Relaxed surfaces of BaCo2Ni3O10 (C2/m)

Miller indices refer to the conventional cell with roughly a = 4.8 Å, b = 13.9 Å, c = 6.4 Å, beta = 103.2°. A slab's termination, or an adsorbate's site, needn't be the most stable one. Unless it was free, the lattice is the bulk crystal's, which may come from another functional.

A (151) slab (6 Ba, 12 Co, 18 Ni and 60 O atoms), relaxed in r2SCAN+rVV10+U:
96
Lattice="8.8897 0 0 -0.2717 10.9168 0 0 0 27.0991" pbc="T T F"
O 8.663 6.518 7.834
O 1.434 8.726 7.835
O 5.209 2.114 7.875
O 6.976 4.248 7.949
O 3.144 10.869 7.853
Co 3.445 1.711 8.208
Ni 5.214 3.89 8.245
Ni 8.638 8.29 8.237
Ni 1.446 10.471 8.22
Co 6.921 6.075 8.254
O 3.361 3.61 8.435
Ba 0.736 4.295 8.448
O 1.574 1.448 8.466
O 5.097 5.726 8.493
O 6.808 7.94 8.503
O 8.487 10.13 8.455
Ba 6.223 1.179 10.031
O 3.525 1.62 10.037
O -0.168 8.176 10.041
O 1.553 10.398 10.039
O 5.296 3.801 10.062
O 7.011 6.005 10.067
Ni 1.707 1.323 10.322
Co 3.46 3.491 10.349
Ni 6.905 7.832 10.337
Co 8.619 10.027 10.327
Ni 5.19 5.659 10.353
O 8.796 0.992 10.595
O 1.613 3.154 10.629
O 3.376 5.339 10.643
O 5.101 7.481 10.605
O 6.785 9.671 10.625
O 1.846 1.214 12.191
O 3.548 3.404 12.228
O 5.276 5.555 12.21
O 7.029 7.758 12.218
O -0.173 9.92 12.231
Co -0.005 0.891 12.486
Ni 1.731 3.065 12.494
Ni 3.462 5.229 12.486
Co 5.179 7.409 12.472
Ba 2.476 9.63 12.479
Ni 6.899 9.61 12.481
O 7.044 0.534 12.731
O 1.643 4.888 12.74
O 5.088 9.294 12.725
O 8.802 2.746 12.769
O 3.334 7.082 12.761
O 1.811 2.953 14.33
O 7.008 9.534 14.338
O 0.08 0.811 14.36
O 3.569 5.165 14.368
O 5.254 7.322 14.374
Ni 7.151 0.471 14.613
Ni -0.008 2.634 14.605
Co 1.729 4.808 14.613
Ni 3.442 7.006 14.618
Ba 7.866 6.986 14.62
Co 5.162 9.208 14.628
O 5.337 0.145 14.889
O 7.065 2.296 14.871
O 8.767 4.486 14.909
O 1.624 6.696 14.868
O 3.313 8.858 14.881
O 7.237 0.361 16.456
O 0.11 2.546 16.47
O 1.817 4.707 16.504
O 3.556 6.946 16.474
O 5.241 9.135 16.494
Ni 5.423 0.04 16.746
Co 7.153 2.208 16.75
Ni 0.017 4.376 16.777
Co 1.723 6.59 16.772
Ni 3.437 8.784 16.762
O 5.318 1.898 17.037
O 3.331 10.611 17.032
O 7.088 4.08 17.062
Ba 4.39 4.52 17.068
O -0.101 6.219 17.06
O 1.62 8.441 17.058
O 0.15 4.251 18.633
O 1.855 6.486 18.645
O 3.534 8.676 18.596
O 5.245 10.891 18.606
Ba 0.988 1.404 18.652
O 7.252 2.089 18.664
Co 3.421 10.541 18.846
Ni 5.399 1.809 18.855
Co 7.169 3.988 18.891
Ni 0.006 6.145 18.879
Ni 1.704 8.327 18.862
O 3.637 1.452 19.15
O 5.404 3.585 19.224
O 7.197 5.748 19.246
O 0.018 7.891 19.264
O 1.679 10.098 19.265

A (11-3) slab (5 Ba, 10 Co, 15 Ni and 50 O atoms), relaxed in r2SCAN+rVV10+U:
80
Lattice="7.3348 0 0 -3.0774 13.7164 0 0 0 26.3102" pbc="T T F"
O 4.929 8.223 8.213
O 0.253 7.057 8.298
O 2.951 6.211 8.761
Ni -0.674 8.619 8.781
O 5.469 5.424 9.146
Ni 1.853 7.641 9.091
O 0.968 9.173 9.112
O -1.301 10.316 9.09
Co 4.423 9.566 9.343
O 3.483 10.986 9.404
O 0.777 4.52 9.515
Ni 4.449 6.911 9.563
Ba -2.234 12.88 9.676
Co -0.26 6.053 9.84
O 3.433 3.672 9.946
O 3.288 8.332 10.068
Co 2.377 5.19 10.245
O 6.029 2.879 10.301
O -1.243 7.644 10.256
Ni 4.984 4.389 10.648
O 1.323 6.753 10.583
O 1.319 2.022 10.712
Ni 0.265 3.559 11.007
O 3.966 5.888 11.014
O 3.891 1.21 11.178
Ba 1.728 10.311 11.186
O -0.76 5.072 11.388
Ni 2.891 2.747 11.464
O 6.564 0.351 11.563
Co 5.502 1.933 11.845
O 1.827 4.247 11.79
O -1.193 13.284 12.011
O 4.453 3.451 12.165
Co 0.805 1.119 12.28
O 1.388 12.546 12.448
O -0.246 2.656 12.558
Ni 3.419 0.342 12.739
O 4.005 11.697 12.847
O 2.373 1.842 13.029
Ba 0.833 6.362 13.155
Ni 2.962 13.22 13.155
O -0.707 10.881 13.281
O 4.996 1.027 13.464
Ni -1.753 12.382 13.571
O 1.912 10.068 13.752
O 0.278 0.178 13.862
Co 0.861 11.605 14.03
O 4.548 9.273 14.145
O -0.218 13.156 14.3
O -0.161 8.476 14.521
Co 3.499 10.79 14.465
O 2.437 12.373 14.747
Ni -1.225 9.976 14.847
O 2.426 7.652 14.922
Ba -0.062 2.413 15.124
O -2.225 11.513 15.132
O 5.035 6.836 15.297
Ni 1.401 9.165 15.303
O 0.347 10.702 15.598
O 0.343 5.971 15.727
Ni 4.017 8.335 15.662
O 2.972 9.845 16.009
O 2.909 5.08 16.054
Co -0.711 7.533 16.066
O 5.713 4.391 16.242
O -1.767 9.052 16.365
Co 1.926 6.671 16.47
Ba 0.823 13.56 16.634
Ni 4.552 5.813 16.747
O 0.889 8.204 16.795
O 5.518 1.737 16.906
Co 4.578 3.158 16.967
O 2.967 2.408 17.22
O 0.698 3.551 17.198
Ni -0.187 5.083 17.219
O 3.532 7.299 17.164
Ni 2.34 4.105 17.53
O -1.285 6.512 17.55
O 1.413 5.666 18.012
O 4.072 4.501 18.097

A (150) slab (5 Ba, 10 Co, 15 Ni and 50 O atoms), relaxed in r2SCAN+rVV10+U with the first 32 atoms held:
80
Lattice="6.4041 0 0 -3.527 13.6077 0 0 0 27.229" pbc="T T F"
Ni 0 2.11 11.468
Co 0.575 4.829 11.463
Ni 1.151 7.559 11.477
Co 1.726 10.289 11.492
Ni 2.302 13.007 11.486
O 5.091 0.961 12.131
O -0.18 6.443 12.137
O -0.759 3.68 12.165
O 0.392 9.12 12.16
O 0.988 11.872 12.174
Ba 3.777 5.542 12.67
O 0.759 1.964 13.18
O 1.331 4.641 13.203
O 1.91 7.404 13.174
O 2.464 10.124 13.208
O 3.039 12.82 13.165
Co 5.829 0.796 13.848
Ni 0 3.526 13.862
Co 0.575 6.256 13.876
Ni 1.151 8.974 13.871
Ni 1.726 11.685 13.853
O 5.073 2.411 14.522
O -0.759 5.087 14.545
O 0.413 10.536 14.516
O 0.967 13.255 14.55
O -0.162 7.84 14.559
Ba 2.627 1.51 15.055
O 0.18 0.608 15.588
O 0.759 3.372 15.559
O 1.313 6.091 15.593
O 1.889 8.787 15.55
O 2.485 11.539 15.565
O 1.297 1.859 8.389
O 1.844 4.566 8.422
O 2.468 7.264 8.451
O 3.095 10.021 8.473
O -2.723 12.706 8.507
Co 0.127 0.66 9.107
Ni 0.65 3.434 9.092
Ni 1.265 6.115 9.118
Co 1.863 8.818 9.115
Ni 2.428 11.564 9.122
O -0.134 4.991 9.725
O 0.444 7.71 9.75
O 1.025 10.449 9.707
O 1.593 13.142 9.736
O 5.683 2.276 9.755
Ba 3.223 1.334 9.937
Ba -1.403 9.629 10.182
O 0.756 0.547 10.818
O 1.352 3.219 10.822
O 1.919 5.978 10.827
O 2.49 8.68 10.827
O 3.07 11.441 10.841
Co 1.15 10.373 16.243
Co -0.57 2.226 16.272
Ni 0.005 4.949 16.265
Ni 0.581 7.648 16.251
Ni 1.736 13.094 16.257
O 4.503 1.06 16.925
O 5.092 3.806 16.936
O -0.74 6.503 16.903
O -0.173 9.22 16.917
O 0.394 11.985 16.914
Ba -2.118 10.899 17.605
O 0.704 4.789 17.945
O 0.159 2.062 17.984
O 1.269 7.504 17.974
O 1.864 10.216 18.006
O 2.466 12.932 17.957
Ni 5.19 0.94 18.611
Ni -0.63 3.649 18.61
Co -0.12 6.386 18.599
Ni 0.496 9.07 18.617
Co 1.039 11.834 18.617
O 4.619 2.463 19.313
O -0.722 7.949 19.259
O -0.171 10.641 19.279
O 0.482 13.384 19.308
O -1.174 5.174 19.362

A (10-1) slab (5 Ba, 10 Co, 15 Ni and 50 O atoms), relaxed in r2SCAN+rVV10+U:
80
Lattice="7.039 0 0 0 13.8536 0 0 0 24.8823" pbc="T T F"
O 5.886 0 7.844
O 5.842 2.789 7.937
O 5.781 5.566 7.933
O 5.781 8.288 7.933
O 5.842 11.064 7.937
Co 6.978 1.399 8.244
Ba 3.572 6.927 8.244
Co 6.978 12.454 8.244
Ni 6.913 4.14 8.278
Ni 6.929 6.927 8.261
Ni 6.913 9.713 8.278
O 1.165 5.563 8.397
O 1.165 8.29 8.397
O 1.203 0 8.499
O 1.147 2.828 8.483
O 1.147 11.026 8.483
Ba 4.453 0 9.947
O 6.878 1.388 10.074
O 6.904 4.168 10.104
O 6.901 6.927 10.064
O 6.904 9.685 10.104
O 6.878 12.465 10.074
Ni 1.059 0 10.343
Ni 1.08 2.784 10.343
Co 1.117 5.527 10.314
Co 1.117 8.327 10.314
Ni 1.08 11.069 10.343
O 2.285 1.387 10.557
O 2.326 4.129 10.578
O 2.387 6.927 10.584
O 2.326 9.725 10.578
O 2.285 12.466 10.557
O 0.992 0 12.231
O 1.024 2.804 12.209
O 1.026 5.551 12.209
O 1.026 8.303 12.209
O 1.024 11.049 12.209
Co 2.26 1.393 12.441
Ni 2.26 4.143 12.441
Ni 2.26 6.927 12.441
Ba 5.779 6.927 12.441
Ni 2.26 9.71 12.441
Co 2.26 12.46 12.441
O 3.527 0 12.651
O 3.495 2.804 12.673
O 3.493 5.551 12.674
O 3.493 8.303 12.674
O 3.495 11.049 12.673
O 2.235 1.387 14.326
O 2.193 4.129 14.305
O 2.132 6.927 14.298
O 2.193 9.725 14.305
O 2.235 12.466 14.326
Ni 3.46 0 14.539
Ni 3.439 2.784 14.539
Ni 3.439 11.069 14.539
Co 3.402 5.527 14.569
Co 3.402 8.327 14.569
O 4.68 1.388 14.809
O 4.654 4.168 14.779
O 4.657 6.927 14.818
O 4.654 9.685 14.779
O 4.68 12.465 14.809
Ba 0.066 0 14.936
O 3.316 0 16.383
O 3.372 2.828 16.399
O 3.372 11.026 16.399
O 3.354 5.563 16.485
O 3.354 8.29 16.485
Co 4.58 1.399 16.638
Ni 4.645 4.14 16.605
Ba 0.947 6.927 16.638
Ni 4.629 6.927 16.622
Ni 4.645 9.713 16.605
Co 4.58 12.454 16.638
O 5.717 2.789 16.945
O 5.778 5.566 16.949
O 5.778 8.288 16.949
O 5.717 11.064 16.945
O 5.672 0 17.038

A (001) slab (4 Ba, 8 Co, 12 Ni and 40 O atoms), relaxed in r2SCAN+rVV10+U:
64
Lattice="7.3348 0 0 3.1732 9.1121 0 0 0 28.2384" pbc="T T F"
Ba 10.248 8.4 8.229
O 7.607 0.789 10.033
O 4.967 1.688 10.043
O 2.363 2.573 10.02
O 7.081 3.489 10.021
O 4.509 4.427 10.038
O 9.199 5.377 10.023
O 3.945 7.135 10.047
O 8.656 8.044 10.046
O 6.536 6.268 10.052
O 6.07 8.961 10.057
Co 6.003 0.479 11.039
Ni 3.412 1.387 11.005
Ni 8.134 2.308 10.982
Ni 5.512 3.207 10.994
Co 2.908 4.107 10.965
Co 7.605 5.025 10.973
Ni 5.012 5.924 11.02
Ni 9.707 6.83 11.035
Ni 7.078 7.761 11.031
Co 4.498 8.666 11.045
O 3.949 2.887 11.947
O 4.425 0.17 11.986
O 1.843 1.105 11.985
O 6.564 2.014 11.979
O 8.647 3.777 11.952
O 6.021 4.717 11.954
O 3.421 5.636 11.982
O 8.148 6.545 11.989
O 5.551 7.439 11.993
O 10.234 8.346 12.026
Ba 7.576 0.759 14.122
Ba 1.847 5.24 14.116
O 2.363 6.765 16.213
O 7.046 7.671 16.245
O 4.449 8.565 16.249
O 6.002 0.362 16.256
O 3.403 1.282 16.284
O 0.777 2.221 16.286
O 5.475 3.111 16.292
O 2.859 3.984 16.259
O 7.58 4.893 16.253
O 4.998 5.829 16.253
Ni 4.412 0.075 17.219
Ni 3.911 2.792 17.244
Ni 6.012 4.612 17.233
Co 3.421 5.52 17.199
Co 8.099 6.445 17.193
Ni 5.519 7.35 17.207
Ni 2.89 8.281 17.204
Co 1.819 0.974 17.266
Co 6.516 1.892 17.273
Ni 1.289 3.691 17.256
O 0.225 0.622 18.215
O 4.914 1.572 18.2
O 2.343 2.51 18.217
O 7.061 3.426 18.218
O 4.457 4.311 18.196
O 1.817 5.21 18.206
O 6.527 6.15 18.182
O 3.941 7.067 18.193
O 8.652 7.975 18.191
O 6.061 8.842 18.186
Ba 2.349 6.711 20.01

A (11-2) slab (8 Ba, 16 Co, 24 Ni and 80 O atoms), relaxed in r2SCAN+rVV10+U:
128
Lattice="10.229 0 0 -3.8303 14.1607 0 0 0 27.2785" pbc="T T F"
O 5.504 7.583 8
O 3.278 4.976 8.247
Co 4.674 6.233 8.418
O 1.922 12.256 8.582
O 3.138 2.152 8.687
Ni 4.38 3.576 8.715
O 5.647 4.835 8.797
O 5.533 2.221 8.91
O 1.598 9.45 8.917
O 4.335 11.901 9.122
Ba 6.416 13.438 9.077
O 8.025 0.459 9.192
Ni 2.906 10.766 9.186
Ni 4.399 0.947 9.369
O 1.439 6.666 9.376
Co 3.193 13.268 9.426
O -0.518 13.613 9.431
Ni 2.684 8.055 9.485
O 3.913 9.366 9.584
O 1.303 3.955 9.926
Ni 2.566 5.313 9.939
O 3.868 6.678 9.966
O -0.416 11.049 10.032
Ni 0.776 12.469 10.119
O 1.813 14.053 10.28
Co 2.489 2.586 10.422
O 3.758 3.938 10.42
O 1.272 1.13 10.505
Ba 6.082 8.309 10.498
O -0.52 8.324 10.569
Co 0.753 9.722 10.597
Ba 7.25 2.549 10.694
O 2.013 11.156 10.749
O 3.743 1.338 11.031
O -0.563 5.539 11.114
Co 0.68 6.966 11.081
O 1.953 8.356 11.141
O -2.454 12.571 11.134
Co -1.263 14.03 11.111
O -0.554 2.835 11.64
Ni 0.658 4.265 11.644
O 1.893 5.632 11.636
O -2.406 9.921 11.686
Ni -1.201 11.343 11.718
O -0.029 12.762 11.749
O 9.668 0.092 12.173
Ni 0.625 1.521 12.208
O 1.854 2.939 12.184
O 7.799 7.209 12.211
Ni -1.205 8.621 12.265
O 0.001 10.048 12.311
O 1.838 0.25 12.808
O 7.751 4.511 12.77
Ni -1.236 5.891 12.801
O -0.015 7.31 12.834
O 5.857 11.572 12.803
Ni -3.176 12.966 12.815
O 7.704 1.782 13.302
Co 8.975 3.193 13.364
O -0.023 4.62 13.352
O 5.824 8.854 13.356
Co 7.088 10.277 13.401
O -1.935 11.713 13.39
Ba 3.764 1.82 13.64
Ba 2.026 8.906 13.638
Co 8.931 0.449 13.877
O -0.033 1.871 13.923
O 5.813 6.106 13.926
Co 7.045 7.533 13.915
O 3.895 13.173 13.888
O -1.914 8.943 13.976
O 5.805 3.416 14.444
Ni 7.026 4.835 14.477
O 8.268 6.215 14.508
O 3.952 10.476 14.47
Ni 5.136 11.921 14.464
O 6.332 13.315 14.476
O 5.789 0.678 14.967
Ni 6.995 2.105 15.014
O 8.22 3.517 15.067
O 3.936 7.787 15.094
Ni 5.165 9.205 15.07
O 6.351 10.633 15.105
O 1.989 12.124 15.529
O 8.196 0.805 15.592
O 3.897 5.094 15.642
Ni 5.132 6.461 15.635
O 6.344 7.89 15.638
Ni 3.161 13.544 15.56
O 3.837 2.37 16.138
O 4.414 12.315 16.144
Co 5.11 3.76 16.198
O 6.353 5.187 16.165
O 2.047 9.387 16.248
Co 3.223 10.856 16.167
O -0.053 13.73 16.53
Ba -1.46 8.177 16.585
Co 5.038 1.004 16.681
O 6.31 2.401 16.709
Ba -0.292 2.416 16.781
O 4.518 9.596 16.774
O 2.032 6.788 16.858
Co 3.301 8.14 16.856
O 0.147 10.834 16.999
Ni 1.184 12.418 17.16
O 2.376 13.837 17.246
O 1.922 4.048 17.313
Ni 3.224 5.413 17.34
O 4.487 6.771 17.352
O 1.878 1.36 17.694
Ni 3.107 2.671 17.794
O 2.478 11.273 17.848
O 4.352 4.059 17.903
Ni 1.391 9.779 17.909
Co -1.233 11.619 17.852
O -2.235 10.267 18.087
Ni -0.946 14.121 18.093
Ba 5.773 11.449 18.202
O -2.375 12.986 18.157
O 4.192 1.276 18.361
O 0.257 8.505 18.368
O 0.143 5.89 18.481
Ni 1.41 7.15 18.563
O 2.652 8.574 18.592
O 0.038 12.63 18.696
Co 1.117 4.493 18.86
O 2.512 5.75 19.032
O 0.286 3.143 19.279

A (132) slab (6 Ba, 12 Co, 18 Ni and 60 O atoms), relaxed in r2SCAN+rVV10+U with the first 36 atoms held:
96
Lattice="10.0174 0 0 1.9435 9.9199 0 0 0 28.0669" pbc="T T F"
O 8.662 1.89 11.801
Co 7.502 3.388 11.755
O 3.651 5.364 12.083
O 5.928 2.433 12.249
Ni 4.79 3.898 12.166
O 10.935 5.907 12.531
O 3.265 2.933 12.64
Co 2.078 4.409 12.577
O 8.232 6.388 12.938
O 10.546 3.46 13.044
Ni 9.399 4.932 12.998
Ba 7.084 0.238 13.212
Ni 6.713 5.464 13.425
O 5.566 6.936 13.379
O 7.88 4.008 13.485
Co 4.017 5.987 13.846
O 2.829 7.463 13.783
O 5.177 4.489 13.893
O 10.184 7.963 14.174
O 2.443 5.032 14.34
Ni 1.305 6.497 14.257
O 7.449 8.506 14.622
O 9.798 5.532 14.732
Co 8.61 7.008 14.668
O 4.746 8.987 15.03
O 7.061 6.059 15.135
Ni 5.914 7.531 15.089
Ba 3.599 2.837 15.303
Ni 3.228 8.062 15.517
O 2.081 9.535 15.471
O 4.395 6.607 15.576
O 7.418 0.142 15.874
Co 10.549 8.586 15.938
O 1.692 7.088 15.984
O 4.755 0.642 16.266
Ni 7.837 9.096 16.349
O 2.56 9.811 7.996
O 4.883 7.181 8.277
Ni 3.624 8.282 8.308
O 7.879 0.606 8.387
Co 10.944 9.017 8.544
O 2.025 7.573 8.604
O 5.168 1.128 8.773
O 9.344 8.159 8.947
Ni 8.315 9.612 8.956
O 2.54 1.641 9.214
Ni 3.71 0.207 9.35
O 6.794 8.734 9.348
O 9.816 2.208 9.601
Ba 7.181 6.257 9.554
Co 0.972 0.721 9.671
O 4.114 9.162 9.81
O 7.135 2.775 10.012
Ni 8.284 1.306 10.069
O 11.338 9.716 10.189
Co 5.569 1.841 10.492
O 4.403 3.303 10.456
O 6.741 0.358 10.587
O 1.706 3.774 10.842
Ni 2.868 2.33 10.911
O 4.028 0.869 10.997
Ba 2.502 7.505 11.167
Ni 10.198 2.849 11.315
O 9.044 4.354 11.274
O 1.334 1.406 11.396
O 6.318 4.874 11.691
O 8.977 7.637 16.411
O 2.039 1.193 16.727
O 6.307 8.123 16.825
Co 5.143 9.621 16.775
Ni 0.502 0.219 17.195
O 9.371 1.669 17.155
O 3.58 8.655 17.236
Ba 9.915 5.344 17.377
O 6.704 2.202 17.544
Ni 7.823 0.719 17.606
O 10.935 9.201 17.668
Co 5.149 1.249 18.027
O 4.039 2.797 17.992
O 8.237 9.685 18.053
Ni 2.425 1.808 18.448
O 1.181 3.235 18.363
O 3.576 0.35 18.502
O 2.265 5.478 18.455
Ba 4.645 6.5 18.486
Co 9.707 2.255 18.842
O 0.928 0.827 18.909
O 8.602 3.698 18.924
Ni 7.068 2.818 19.202
O 8.168 1.318 19.318
O 6.015 4.268 19.291
Co 2.155 4.249 19.625
O 5.56 1.888 19.749
Ni 4.494 3.393 19.712
O 2.812 2.636 20.076
O 3.73 4.864 20.358

A (130) slab (8 Ba, 16 Co, 24 Ni and 80 O atoms), relaxed in r2SCAN+rVV10+U:
128
Lattice="10.0174 0 0 -2.2072 12.6166 0 0 0 28.9554" pbc="T T F"
O 1.04 5.49 7.938
O -0.14 11.792 7.869
Ni 3.522 0.076 8.341
Ni 2.502 6.479 8.359
O 5.039 0.936 8.482
O 4.034 7.237 8.495
O 8.386 5.376 8.746
O 7.17 11.686 8.686
Co -1.343 12.595 8.937
Co -0.188 6.429 8.958
O 2.386 1.198 9.183
O 1.332 7.537 9.224
O 4.563 11.79 9.332
O 5.724 5.433 9.365
Ni 8.248 0.129 9.577
Ba 1.004 3.489 9.592
Ni 7.208 6.411 9.618
O 9.748 1.232 9.8
O 2.857 5.602 9.899
O 8.658 7.555 9.854
O 1.748 11.945 9.926
Co 5.555 0.313 10.133
Co 4.504 6.585 10.153
O 7.099 1.354 10.427
O 6.029 7.615 10.435
O 0.23 5.795 10.624
O -0.895 12.085 10.62
Ni 2.835 0.498 10.859
Ni 1.757 6.813 10.886
Ba 5.027 9.919 10.979
O 4.38 1.515 11.127
Ba 6.09 3.618 11.11
O 3.315 7.783 11.132
O 7.598 5.838 11.296
O 6.457 12.167 11.27
Ni 0.154 0.604 11.531
Ni -0.933 6.919 11.557
O 1.672 1.673 11.748
O 0.605 7.938 11.797
O 4.834 5.924 11.934
O 3.711 12.261 11.918
Co 7.481 0.69 12.178
Co 6.396 6.981 12.192
O 9.028 1.75 12.447
O 7.938 8.033 12.47
O 1.028 12.433 12.53
O 2.153 6.068 12.553
Ni 4.787 0.818 12.818
Ni 3.697 7.103 12.819
O 6.308 1.833 13.117
O 5.21 8.139 13.088
O -0.572 6.223 13.242
O -1.677 12.567 13.214
Co 2.071 0.977 13.486
Co 0.975 7.242 13.497
O 2.553 8.277 13.722
O 3.654 1.989 13.759
O 7.893 0.041 13.902
O 6.782 6.341 13.919
Ni 9.395 1.084 14.143
Ni 8.294 7.367 14.156
Ba 1.35 10.554 14.318
O 0.923 2.128 14.445
O -0.187 8.41 14.432
O 5.171 0.107 14.511
O 4.074 6.441 14.524
Ba 2.537 4.297 14.638
Ni 6.716 1.151 14.812
Ni 5.611 7.484 14.799
O 7.122 8.51 15.036
O 8.218 2.193 15.054
O 2.44 0.245 15.196
O 1.334 6.574 15.233
Co 4.023 1.258 15.469
Co 2.912 7.609 15.459
O 5.564 2.284 15.741
O 4.459 8.628 15.714
O 9.803 0.402 15.838
O 8.695 6.712 15.868
Ni 1.307 1.416 16.138
Ni 0.19 7.748 16.136
O 2.859 2.418 16.425
O 1.734 8.783 16.402
O 7.084 0.484 16.508
O 5.966 6.818 16.485
Co 8.63 1.545 16.778
Co 7.508 7.87 16.763
O 0.176 2.59 17.037
O -0.947 8.927 17.021
O 4.423 0.562 17.207
O 3.283 6.913 17.158
Ni 5.94 1.631 17.424
Ni 4.82 7.932 17.398
O 7.447 2.684 17.686
O 6.307 9.013 17.659
O 1.714 0.72 17.828
O 0.572 7.068 17.823
Ba 7.814 11.233 17.845
Ba 8.877 4.932 17.977
Ni 3.26 1.737 18.097
Ni 2.13 8.038 18.069
O 4.782 2.767 18.336
O 3.657 9.056 18.331
O 9.012 0.88 18.528
O 7.876 7.236 18.52
Co 0.54 1.922 18.822
Co -0.617 8.266 18.802
O 2.139 2.906 19.029
O 5.246 7.296 19.101
O 1.03 9.249 19.056
O 6.363 1.003 19.155
Ni 6.696 8.44 19.338
Ni 7.864 2.105 19.378
Ba 2.883 11.362 19.363
O 9.342 3.061 19.623
O 8.181 9.418 19.591
O 2.555 7.314 19.732
O 3.708 1.036 19.773
Co 5.231 2.256 20.018
Co 4.075 8.422 19.997
O 5.519 9.475 20.209
O 6.734 3.165 20.27
O 1.056 1.299 20.473
O -0.147 7.614 20.46
Ni 2.573 2.158 20.614
Ni 1.385 8.372 20.596
O 2.847 9.361 21.017
O 4.027 3.059 21.086

A (170) slab (6 Ba, 12 Co, 18 Ni and 60 O atoms), relaxed in r2SCAN+rVV10+U with the first 37 atoms held:
96
Lattice="6.4041 0 0 -2.3762 17.8009 0 0 0 27.4141" pbc="T T F"
O 1.91 5.555 11.572
Ni 0 1.613 11.719
O 2.139 15.509 11.903
O 2.482 8.205 11.954
Co 0.575 4.308 12.078
O 5.091 0.385 12.222
O 3.061 10.947 12.296
Ni 1.151 7.011 12.458
O 5.645 3.076 12.62
O 3.615 13.637 12.694
Co 1.726 9.715 12.838
O -0.18 5.818 12.962
O 4.19 16.315 13.012
Ni 2.302 12.409 13.197
O 0.392 8.467 13.343
O 0.759 1.239 13.395
Ba 3.777 4.853 13.369
Ni 2.877 15.098 13.542
O 0.988 11.193 13.726
O 1.331 3.889 13.777
Co 3.453 17.793 13.901
O 1.564 13.87 14.045
O 1.91 6.631 14.119
Ni 0 2.695 14.281
O 2.118 16.561 14.443
O 2.464 9.321 14.517
Co 0.575 5.399 14.661
O 5.073 1.502 14.785
O 3.039 11.999 14.835
Ni 1.151 8.093 15.02
Ba 2.627 0.537 15.192
O 5.645 4.151 15.166
O 3.636 14.724 15.218
Ni 1.726 10.782 15.365
O -0.162 6.877 15.55
O -2.196 17.374 15.6
Co 2.302 13.477 15.724
O 4.271 14.155 8.005
O -1.527 16.843 8.384
Co 2.949 12.996 8.54
O 1.314 1.787 8.642
Ni 3.631 15.64 8.834
O 1.62 11.836 8.946
O 1.831 4.466 9.029
Co 0.149 0.503 9.189
O 2.212 14.461 9.269
O 2.441 7.12 9.413
Ni 0.652 3.251 9.547
O 2.768 17.092 9.654
O 3.105 9.81 9.82
Ba -0.232 13.555 9.771
Ni 1.24 5.912 9.922
O 5.688 2.005 10.038
Ba 3.234 1.041 10.112
O 3.677 12.511 10.12
Co 1.843 8.577 10.282
O -0.146 4.699 10.38
O 4.254 15.263 10.546
Ni 2.327 11.291 10.582
O 0.42 7.397 10.769
O 0.765 0.148 10.871
Co 2.905 14.024 11.024
O 0.998 10.124 11.089
O 1.35 2.801 11.221
Ni 3.466 16.705 11.374
O 1.573 12.798 11.513
Ba 4.949 9.225 11.584
O 0.401 9.557 15.847
O 0.757 2.299 15.927
Ni 2.884 16.164 16.107
O 0.976 12.247 16.233
O 1.301 5.01 16.358
Co 5.841 1.074 16.472
O 1.543 14.98 16.616
O 1.848 7.723 16.676
Ni 0.002 3.831 16.898
O 2.135 17.629 16.997
O 2.404 10.402 17.061
Ba -0.975 13.754 17.124
Ni 0.503 6.516 17.175
O 5.106 2.55 17.393
Co 1.006 9.221 17.516
O 3.008 13.071 17.454
O -0.702 5.306 17.659
O 3.63 15.746 17.758
Ni 1.63 11.863 17.9
O 0.223 0.612 18.121
O -0.059 7.933 18.104
Co 2.192 14.58 18.278
O 0.391 10.686 18.368
O 0.629 3.34 18.534
Ni 2.856 17.214 18.64
O 0.97 13.331 18.775
Ni 5.917 2.043 18.903
O 1.656 16.037 19.184
O 4.796 0.856 19.607

A (131) slab (4 Ba, 8 Co, 12 Ni and 40 O atoms), relaxed in r2SCAN+rVV10+U:
64
Lattice="8.8897 0 0 -3.7189 8.5797 0 0 0 26.571" pbc="T T F"
O 5.113 6.911 7.919
O 5.19 3.397 8.188
Ni 5.03 5.215 8.175
O 3.286 4.918 8.475
Co 3.449 3.057 8.741
O 3.546 1.239 8.933
O 1.63 2.802 9.033
Ni 1.788 0.962 9.296
Ba 6.177 1.285 9.253
O -0.064 0.735 9.505
O -1.857 7.769 9.482
Co 5.215 7.443 9.693
O 5.256 5.556 9.916
O 3.327 7.207 10.076
Ni 3.418 5.344 10.287
O 3.528 3.5 10.501
O 1.618 5.072 10.631
Ni 1.713 3.239 10.849
O 1.839 1.387 11.058
O -0.097 2.997 11.205
Co 0.003 1.124 11.381
O 5.261 7.82 11.581
O 7.05 0.86 11.717
Ba -0.984 7.54 11.883
Ni 3.448 7.588 11.897
O 3.566 5.737 12.093
O 1.634 7.345 12.245
Co 1.72 5.458 12.467
O 1.812 3.596 12.668
O -0.118 5.207 12.843
Ni 0 3.346 13.016
O 0.09 1.515 13.221
O 7.076 3.081 13.35
Ni 7.166 1.251 13.555
O 3.565 7.969 13.728
O 5.354 1 13.903
Co 1.727 7.718 14.104
O 1.813 5.831 14.326
O -0.118 7.44 14.478
Ni -0.001 5.588 14.674
Ba 4.431 5.637 14.688
O 0.116 3.736 14.854
O -1.814 5.357 14.99
Co 7.164 3.472 15.19
O 7.263 1.6 15.366
O 5.327 3.209 15.513
Ni 5.453 1.357 15.722
O 1.829 8.104 15.94
O 3.638 1.096 16.07
Ni 0.029 7.832 16.284
O 0.12 5.969 16.495
O -1.808 7.62 16.655
Co -1.767 5.733 16.878
O -1.659 3.861 17.066
O 5.304 5.408 17.089
Ba 0.989 3.312 17.318
Ni 5.378 3.634 17.275
O 5.536 1.794 17.538
O 3.62 3.358 17.638
Co 3.717 1.54 17.83
O 0.161 8.258 18.096
O 1.976 1.199 18.383
Ni -1.583 7.962 18.396
O -1.666 6.265 18.652
